Relaxed surfaces of TiN3Sc2 (P-3m1)

Miller indices refer to the conventional cell with roughly a = 3.1 Å, c = 7.6 Å. A slab's termination, or an adsorbate's site, needn't be the most stable one. Unless it was free, the lattice is the bulk crystal's, which may come from another functional.

A (01-12) slab (15 N, 10 Sc and 5 Ti atoms), relaxed in r2SCAN:
30
Lattice="3.1031 0 0 0 9.3483 0 0 0 23.7947" pbc="T T F"
Sc 1.552 1.536 7.54
N 0 3.116 7.461
Sc 1.552 4.693 7.502
N 0 6.37 7.513
N 0 9.273 7.578
Ti 1.552 7.827 7.713
N 1.552 4.669 9.649
N 1.552 1.496 9.704
Sc 0 3.081 9.708
Sc 0 6.218 9.722
N 1.552 7.853 9.656
Ti 0 0.045 9.759
N 0 0.051 11.865
Ti 1.552 1.545 11.897
N 0 3.039 11.93
Sc 1.552 4.626 11.909
N 0 6.219 11.897
Sc 1.552 7.812 11.886
Ti 0 3.045 14.036
Sc 0 0.009 14.087
N 1.552 1.594 14.09
N 1.552 4.585 14.138
Sc 0 6.22 14.073
N 1.552 7.77 14.145
Ti 1.552 4.611 16.082
N 0 3.166 16.217
Sc 1.552 1.554 16.255
N 0 6.068 16.282
Sc 1.552 7.746 16.293
N 0 9.322 16.333
